Relaxed point defects in LiCu2PS4 (Pmn21)

Each is one defect in a periodic cell, named by the atoms that it adds and removes. Nearby atoms may have rearranged, and its site needn't be the most stable one. Unless it was free, the lattice is the bulk crystal's, which may come from another functional.

Ni in place of one Cu atom (Cu15Li8NiP8S32, charge +1, atomic moments summing to 1.8 μB), loosely relaxed in r2SCAN:
64
Lattice="7.5752 6.2404 -6.0578 7.5752 -6.2404 -6.0578 -7.5752 6.2404 -6.0578" pbc="T T T"
P 7.613 5.084 -15.174
Li 3.778 5.273 -15.109
S 5.916 4.186 -14.424
S 9.298 4.171 -14.43
S 3.793 7.498 -14.19
P 3.846 1.107 -12.151
Cu 5.664 4.241 -12.161
Cu 9.493 4.236 -12.162
Cu 1.921 10.476 -12.17
Li 7.591 0.941 -12.076
P 11.358 1.137 -12.12
Cu 1.911 4.234 -12.147
Li -0.003 7.184 -12.078
P 3.787 7.371 -12.117
S 3.79 5.402 -11.496
S 2.128 2.046 -11.428
S 5.496 2.081 -11.399
S 9.674 2.078 -11.39
S 2.094 8.31 -11.402
S -0.01 4.955 -11.155
S 7.58 4.957 -11.161
S 0.013 11.22 -11.175
Ni 1.81 2.032 -9.164
P 7.558 -1.144 -9.084
Li 3.801 -0.919 -9.071
Cu -1.858 1.995 -9.111
Cu 5.689 1.978 -9.127
Cu 9.443 1.984 -9.118
P -0.047 5.096 -9.096
P 7.584 5.093 -9.096
Cu 1.882 8.244 -9.132
Cu -1.847 8.251 -9.141
Li 3.787 5.267 -9.039
S 7.562 0.829 -8.466
S 0.021 7.055 -8.469
S 5.868 -2.082 -8.37
S 9.25 -2.084 -8.354
S 0.013 0.844 -8.443
S -1.73 4.172 -8.363
S 5.896 4.158 -8.366
S 9.277 4.159 -8.373
S 1.644 4.136 -8.294
S -3.773 7.534 -8.151
S 3.733 1.338 -8.149
S 3.785 7.498 -8.129
Li 7.553 -5.285 -6.054
Cu 5.656 -2.009 -6.109
Cu -1.917 4.225 -6.097
Cu 1.926 4.264 -6.052
Cu 5.666 4.252 -6.105
Li -0.01 0.947 -5.979
P 3.758 1.159 -6.039
S 3.787 -0.818 -5.487
S -3.781 5.398 -5.458
S 5.47 2.087 -5.356
S 3.8 5.415 -5.433
S 5.471 -4.163 -5.331
S -2.105 2.069 -5.328
S 2.078 2.092 -5.319
S -0.014 4.964 -5.089
Cu -1.876 1.991 -3.063
Cu 1.863 1.995 -3.058
Li 3.76 -0.927 -3.037
S -0.002 0.822 -2.425

Ni in place of one Cu atom (Cu15Li8NiP8S32, atomic moments summing to 1 μB), loosely relaxed in r2SCAN:
64
Lattice="7.5752 6.2404 -6.0578 7.5752 -6.2404 -6.0578 -7.5752 6.2404 -6.0578" pbc="T T T"
P 7.61 5.118 -15.167
Li 3.778 5.282 -15.118
S 5.909 4.216 -14.418
S 9.287 4.165 -14.429
S 3.795 7.503 -14.191
Cu 5.658 4.241 -12.153
Cu 9.495 4.24 -12.161
Cu 1.924 10.477 -12.168
Li 7.57 0.94 -12.082
Li -0.005 0.956 -12.084
P 3.791 1.128 -12.132
P 11.36 1.138 -12.12
Cu 1.908 4.236 -12.148
Li -0.004 7.191 -12.085
P 3.789 7.366 -12.123
S 3.782 5.403 -11.492
S 2.092 2.07 -11.384
S 5.475 2.075 -11.393
S 9.665 2.071 -11.396
S 2.101 8.311 -11.399
S -0.013 4.972 -11.162
S 7.577 4.967 -11.163
S 0.012 11.21 -11.174
Ni 1.917 2.031 -9.169
P 7.563 -1.145 -9.087
Li 3.791 -0.942 -9.077
Cu -1.85 1.99 -9.111
Cu 5.671 1.986 -9.126
Cu 9.443 1.987 -9.126
P -0.03 5.102 -9.096
P 7.575 5.098 -9.095
Li -3.81 5.323 -9.067
Cu 1.879 8.237 -9.134
Cu -1.855 8.279 -9.115
Li 3.755 5.247 -9.03
S 7.562 0.824 -8.475
S 0.068 0.872 -8.504
S 0.004 7.068 -8.469
S 5.872 -2.084 -8.364
S 9.256 -2.076 -8.355
S -1.727 4.177 -8.375
S 5.887 4.157 -8.365
S 9.269 4.16 -8.373
S 1.625 4.1 -8.332
S 3.758 1.254 -8.13
S -3.778 7.541 -8.138
S 3.785 7.488 -8.131
Cu 5.65 -2.006 -6.1
P 3.784 1.151 -6.05
Cu -1.916 4.228 -6.107
Cu 1.915 4.244 -6.083
Cu 5.662 4.242 -6.1
Li 0.01 0.952 -6.04
S -3.78 5.403 -5.455
S 3.787 -0.822 -5.448
S 3.786 5.41 -5.448
S 5.475 -4.169 -5.329
S -2.098 2.065 -5.334
S 2.09 2.077 -5.318
S 5.484 2.084 -5.328
S -0.01 4.961 -5.095
Cu -1.878 1.991 -3.068
Cu 1.867 1.999 -3.059
S -0.002 0.822 -2.412

Ni in place of one Cu atom (Cu39Li20NiP20S80, charge -1), relaxed in r2SCAN:
160
Lattice="15.1504 0 0 7.5752 -6.2404 -12.1156 7.5752 12.4808 -6.0578" pbc="T T T"
S 18.94 5.412 -17.563
S 26.513 5.404 -17.557
S 15.15 4.971 -17.217
S 22.72 4.974 -17.214
Cu 13.271 1.998 -15.181
Cu 17.018 2.006 -15.19
Cu 20.843 2.013 -15.186
Cu 24.592 1.999 -15.187
P 15.146 5.148 -15.141
P 22.71 5.11 -15.147
Li 26.513 5.29 -15.11
Li 18.874 5.369 -15.126
S 15.253 7.131 -14.575
S 15.149 0.841 -14.538
S 22.715 0.845 -14.536
S 22.71 7.084 -14.544
S 13.449 4.157 -14.42
S 16.83 4.161 -14.427
S 21.011 4.181 -14.428
S 24.401 4.161 -14.42
S 11.356 1.263 -14.185
S 18.933 1.266 -14.187
S 26.528 7.516 -14.187
S 18.855 7.571 -14.209
Cu 17.06 -1.995 -12.153
Cu 20.812 -1.999 -12.152
Cu 13.234 4.246 -12.161
Cu 24.637 4.246 -12.158
Cu 17.064 4.254 -12.167
Cu 20.796 4.253 -12.163
Li 15.177 7.21 -12.152
Li 15.147 -5.289 -12.096
P 11.339 -5.079 -12.106
P 18.945 -5.102 -12.115
Cu 9.479 -2.029 -12.144
Cu 13.226 -2.006 -12.149
Li 15.145 0.955 -12.09
Li 22.722 0.957 -12.086
P 11.359 1.129 -12.117
P 18.933 1.139 -12.12
Li 22.719 7.195 -12.097
P 11.365 7.378 -12.125
P 18.937 7.39 -12.15
Li 22.78 -5.27 -12.021
S 11.352 -0.844 -11.51
S 18.935 -0.836 -11.505
S 11.359 5.404 -11.503
S 18.933 5.409 -11.496
S 13.065 -4.169 -11.396
S 17.248 -4.163 -11.392
S 20.627 -4.161 -11.386
S 9.673 2.081 -11.391
S 13.047 2.082 -11.392
S 17.244 2.085 -11.396
S 20.62 2.086 -11.394
S 13.056 8.317 -11.397
S 17.253 8.325 -11.384
S 20.637 8.321 -11.383
S 24.823 8.321 -11.396
S 9.676 -4.146 -11.3
S 15.145 -1.262 -11.152
S 22.72 -1.248 -11.159
S 15.148 4.988 -11.161
S 22.719 4.973 -11.158
Ni 9.453 -4.199 -9.151
Cu 17.025 -4.25 -9.124
Cu 20.909 -4.269 -9.119
Cu 13.229 -4.249 -9.118
P 7.588 -1.152 -9.085
P 15.141 -1.136 -9.085
Li 11.323 -1.001 -9.058
Li 18.936 -0.951 -9.06
Cu 9.445 1.989 -9.128
Cu 13.273 1.993 -9.128
Cu 17.021 1.999 -9.132
Cu 20.853 1.999 -9.13
P 15.148 5.11 -9.096
P 22.723 5.108 -9.092
Li 11.36 5.286 -9.063
Li 18.935 5.293 -9.069
Cu 9.448 8.24 -9.133
Cu 13.279 8.236 -9.135
Cu 17.024 8.236 -9.132
Cu 20.856 8.239 -9.125
S 7.569 0.841 -8.473
S 15.149 0.842 -8.472
S 15.149 7.08 -8.467
S 22.729 7.08 -8.472
S 9.26 -2.158 -8.407
S 5.87 -2.079 -8.379
S 13.46 -2.083 -8.356
S 16.835 -2.08 -8.36
S 9.261 4.158 -8.367
S 13.459 4.16 -8.366
S 16.836 4.162 -8.364
S 21.034 4.166 -8.364
S 9.26 10.4 -8.361
S 13.458 10.401 -8.368
S 16.834 10.4 -8.364
S 21.037 10.402 -8.356
S 11.362 1.248 -8.134
S 18.935 1.272 -8.126
S 11.363 7.504 -8.132
S 18.938 7.509 -8.125
Cu 9.479 -2.009 -6.152
Cu 5.659 -1.998 -6.116
Cu 13.229 -1.998 -6.091
Cu 17.061 -1.989 -6.094
P 11.359 1.125 -6.067
P 18.936 1.137 -6.059
Cu 5.655 4.246 -6.102
Cu 9.487 4.242 -6.103
Cu 13.231 4.238 -6.103
Cu 17.061 4.244 -6.099
P 11.36 7.377 -6.063
P 18.937 7.377 -6.059
Cu 9.494 10.498 -6.095
Cu 13.225 10.493 -6.105
Cu 17.062 10.491 -6.099
Cu 20.812 10.487 -6.092
Li 7.573 0.944 -6.039
Li 15.148 0.955 -6.03
Li 7.574 7.198 -6.028
Li 15.146 7.193 -6.026
S 11.347 -0.845 -5.452
S 18.94 -0.836 -5.441
S 11.36 5.4 -5.448
S 18.934 5.402 -5.44
S 5.475 2.082 -5.338
S 9.671 2.076 -5.339
S 13.048 2.075 -5.335
S 17.245 2.08 -5.33
S 9.674 8.325 -5.339
S 13.047 8.325 -5.339
S 17.246 8.323 -5.335
S 20.622 8.322 -5.33
S 7.58 -1.274 -5.11
S 15.146 -1.256 -5.092
S 7.572 4.975 -5.1
S 15.144 4.974 -5.099
Cu 5.699 1.997 -3.073
Cu 9.449 1.994 -3.075
Cu 13.283 1.992 -3.069
Cu 17.018 1.997 -3.063
P 7.572 -1.138 -3.044
P 15.148 -1.129 -3.023
Li 11.362 -0.957 -3.006
Li 3.784 -0.941 -2.989
P 7.57 5.107 -3.031
P 15.145 5.106 -3.029
Li 3.78 5.281 -2.992
Li 11.358 5.289 -3.001
S 7.573 0.838 -2.426
S 15.15 0.84 -2.396
S 5.886 4.159 -2.302
S 9.259 4.158 -2.304
S 13.455 4.16 -2.305
S 16.827 4.159 -2.295
S 3.789 1.276 -2.075
S 11.364 1.265 -2.07
